Relaxed surfaces of GaAu8 (I4/mmm)

Miller indices refer to the conventional cell with roughly a = 8.7 Å, c = 4.1 Å. A slab's termination, or an adsorbate's site, needn't be the most stable one. Unless it was free, the lattice is the bulk crystal's, which may come from another functional.

A (301) slab (32 Au and 4 Ga atoms), relaxed in RPBE:
36
Lattice="8.962 0 0 4.6994 7.6311 0 0 0 21.527" pbc="T T F"
Ga 2.981 1.665 6.983
Au 9.003 1.668 7.036
Au 6.141 6.792 7.036
Au 5.966 1.669 7.105
Au 4.55 4.204 7.105
Au 7.575 4.231 7.107
Au 10.582 4.176 7.089
Au 9.105 6.821 7.089
Au 12.165 6.795 7.126
Au 7.518 2.471 9.531
Au 6.047 5.106 9.531
Au 9.077 5.07 9.507
Au 4.474 2.499 9.563
Au 10.474 2.474 9.562
Au 12.037 5.072 9.59
Au 7.598 7.621 9.562
Au 10.631 7.59 9.59
Ga 13.654 7.627 9.551
Au 7.453 0.809 11.937
Au 4.597 5.922 11.937
Au 1.451 0.811 12.02
Au 4.482 0.775 11.996
Au 3.01 3.41 11.996
Au 6.054 3.382 11.964
Au 9.017 3.407 11.965
Au 7.629 5.891 11.965
Ga 10.536 5.885 11.976
Au 2.954 1.65 14.42
Au 5.979 1.677 14.422
Au 8.908 1.705 14.438
Au 4.563 4.212 14.422
Au 6.123 6.691 14.438
Au 12.025 6.717 14.401
Ga 7.547 4.216 14.544
Au 10.487 4.213 14.491
Au 9.087 6.72 14.491

A (301) slab with CO2H added as an adsorbate (32 Au, 1 C, 4 Ga, 1 H and 2 O atoms), relaxed in RPBE with the first 18 atoms held:
40
Lattice="-4.2626 7.6311 0 -8.962 0 0 0 0 21.527" pbc="T T F"
Ga -5.981 1.665 5.733
Au -8.921 1.668 5.786
Au -7.342 4.176 5.839
Au -11.783 6.792 5.786
Au -8.819 6.821 5.839
Au -2.996 1.669 5.855
Au -10.349 4.231 5.857
Au -4.412 4.204 5.855
Au -5.759 6.795 5.876
Au -7.45 2.474 8.312
Au -4.488 2.499 8.313
Au -1.444 2.471 8.281
Au -8.847 5.07 8.257
Au -5.887 5.072 8.34
Au -2.915 5.106 8.281
Au -10.326 7.621 8.312
Au -7.293 7.59 8.34
Ga -4.27 7.627 8.301
Au -1.492 0.805 10.681
Au -4.453 0.886 10.748
Au -8.893 3.37 10.674
Au -2.877 3.411 10.72
Au -6.006 3.461 10.734
Ga -7.402 5.889 10.732
Au -4.299 5.932 10.726
Au -7.468 0.771 10.85
Au -10.24 5.891 10.758
Au -4.554 4.176 13.124
Au -5.876 6.738 13.105
Au -8.691 6.832 13.115
Au -5.955 1.691 13.171
Au -2.865 1.847 13.239
Au -11.713 6.548 13.239
Au -8.911 1.55 13.28
Au -7.553 4.199 13.343
Ga -10.144 3.87 13.783
C -11.401 5.972 15.237
O -10.8 4.921 15.555
H -12.292 7.506 15.877
O -11.849 6.722 16.257

A (301) slab (32 Au and 4 Ga atoms), relaxed in RPBE with the first 18 atoms held:
36
Lattice="-4.2626 7.6311 0 -8.962 0 0 0 0 21.527" pbc="T T F"
Ga -5.981 1.665 5.733
Au -8.921 1.668 5.786
Au -7.342 4.176 5.839
Au -11.783 6.792 5.786
Au -8.819 6.821 5.839
Au -2.996 1.669 5.855
Au -10.349 4.231 5.857
Au -4.412 4.204 5.855
Au -5.759 6.795 5.876
Au -7.45 2.474 8.312
Au -4.488 2.499 8.313
Au -1.444 2.471 8.281
Au -8.847 5.07 8.257
Au -5.887 5.072 8.34
Au -2.915 5.106 8.281
Au -10.326 7.621 8.312
Au -7.293 7.59 8.34
Ga -4.27 7.627 8.301
Au -1.477 0.835 10.698
Au -2.861 3.398 10.719
Au -8.852 3.484 10.726
Au -10.292 5.919 10.725
Au -4.362 5.931 10.7
Au -4.434 0.768 10.757
Au -7.48 0.862 10.776
Au -5.88 3.408 10.762
Ga -7.328 5.905 10.846
Au -5.924 1.659 13.164
Au -2.962 1.663 13.203
Au -9.002 1.807 13.179
Au -4.248 4.235 13.227
Au -5.833 6.746 13.189
Au -11.798 6.796 13.187
Au -7.303 4.224 13.288
Au -8.825 6.655 13.291
Ga -10.368 4.267 13.465

A (301) slab with CO2H added as an adsorbate (32 Au, 1 C, 4 Ga, 1 H and 2 O atoms), relaxed in RPBE with the first 18 atoms held:
40
Lattice="-4.2626 7.6311 0 -8.962 0 0 0 0 21.527" pbc="T T F"
Ga -5.981 1.665 5.733
Au -8.921 1.668 5.786
Au -7.342 4.176 5.839
Au -11.783 6.792 5.786
Au -8.819 6.821 5.839
Au -2.996 1.669 5.855
Au -10.349 4.231 5.857
Au -4.412 4.204 5.855
Au -5.759 6.795 5.876
Au -7.45 2.474 8.312
Au -4.488 2.499 8.313
Au -1.444 2.471 8.281
Au -8.847 5.07 8.257
Au -5.887 5.072 8.34
Au -2.915 5.106 8.281
Au -10.326 7.621 8.312
Au -7.293 7.59 8.34
Ga -4.27 7.627 8.301
Au -1.472 0.781 10.673
Au -8.874 3.368 10.67
Au -2.872 3.382 10.702
Au -5.981 3.462 10.736
Au -10.182 5.893 10.723
Au -4.441 0.874 10.76
Ga -7.371 5.895 10.805
Au -4.266 5.916 10.752
Au -7.445 0.761 10.874
Au -5.831 6.756 13.1
Au -8.964 1.676 13.156
Au -5.969 1.697 13.153
Au -4.544 4.19 13.151
Au -11.429 6.152 13.215
Au -8.662 6.884 13.228
Au -2.887 1.86 13.253
Au -7.57 4.237 13.351
Ga -10.178 3.898 13.991
O -11.572 6.23 15.688
O -10.459 4.238 15.925
C -11.073 5.297 16.351
H -11.148 5.348 17.458
